Relaxed crystal structures

ErAlB4 (Pbam), relaxed in r2SCAN:
{"group": "Pbam", "cell": {"a": 5.919, "b": 11.466, "c": 3.53}, "sites": [["Er", "4g", 0.129, 0.1502, 0], ["Al", "4g", 0.1377, 0.4102, 0], ["B", "4h", 0.2901, 0.3127, 0.5], ["B", "4h", 0.3667, 0.4692, 0.5], ["B", "4h", 0.3863, 0.047, 0.5], ["B", "4h", 0.4738, 0.1928, 0.5]]}

NiBe4Al (F-43m), relaxed in BEEF-vdW:
{"group": "F-43m", "cell": {"a": 6.038}, "sites": [["Al", "4a", 0, 0, 0], ["Ni", "4c", 0.25, 0.25, 0.25], ["Be", "16e", 0.6238, 0.6238, 0.6238]]}

ErAlB4 (Pbam), relaxed in BEEF-vdW:
{"group": "Pbam", "cell": {"a": 5.924, "b": 11.479, "c": 3.539}, "sites": [["Er", "4g", 0.1292, 0.1501, 0], ["Al", "4g", 0.1378, 0.41, 0], ["B", "4h", 0.2902, 0.3126, 0.5], ["B", "4h", 0.3668, 0.4691, 0.5], ["B", "4h", 0.3862, 0.0471, 0.5], ["B", "4h", 0.4738, 0.1928, 0.5]]}

ErNiB4 (Pbam), relaxed in r2SCAN:
{"group": "Pbam", "cell": {"a": 5.867, "b": 11.38, "c": 3.377}, "sites": [["Er", "4g", 0.1271, 0.1502, 0], ["Ni", "4g", 0.1335, 0.4117, 0], ["B", "4h", 0.2847, 0.315, 0.5], ["B", "4h", 0.3623, 0.4668, 0.5], ["B", "4h", 0.3867, 0.0471, 0.5], ["B", "4h", 0.4783, 0.1911, 0.5]]}

ErAlB4 (Cmmm), relaxed in r2SCAN:
{"group": "Cmmm", "cell": {"a": 7.303, "b": 9.314, "c": 3.519}, "sites": [["Er", "4i", 0, 0.3004, 0], ["Al", "4g", 0.1801, 0, 0], ["B", "4h", 0.3786, 0, 0.5], ["B", "8q", 0.2224, 0.1597, 0.5], ["B", "4j", 0, 0.0923, 0.5]]}

NiBe4Al (P63mc), relaxed in r2SCAN:
{"group": "P6_3mc", "cell": {"a": 4.229, "c": 6.997}, "sites": [["Ni", "2b", "1/3", "2/3", 0.0625], ["Al", "2b", "1/3", "2/3", 0.4467], ["Be", "2a", 0, 0, 0.0066], ["Be", "6c", 0.8334, 0.1666, 0.2533]]}

NiBe4Al (R3m), relaxed in r2SCAN:
{"group": "R3m", "cell": {"a": 4.265, "c": 10.855}, "sites": [["Al", "3a", 0, 0, 0], ["Be", "3a", 0, 0, 0.2577], ["Ni", "3a", 0, 0, 0.6295], ["Be", "9b", 0.4996, 0.5004, 0.1303]]}

NiBe4Al (R-3m), relaxed in r2SCAN:
{"group": "R-3m", "cell": {"a": 4.233, "c": 21.032}, "sites": [["Ni", "6c", 0, 0, 0.0644], ["Al", "6c", 0, 0, 0.4338], ["Be", "6c", 0, 0, 0.2502], ["Be", "9e", 0.5, 0, 0], ["Be", "9d", 0.5, 0, 0.5]]}
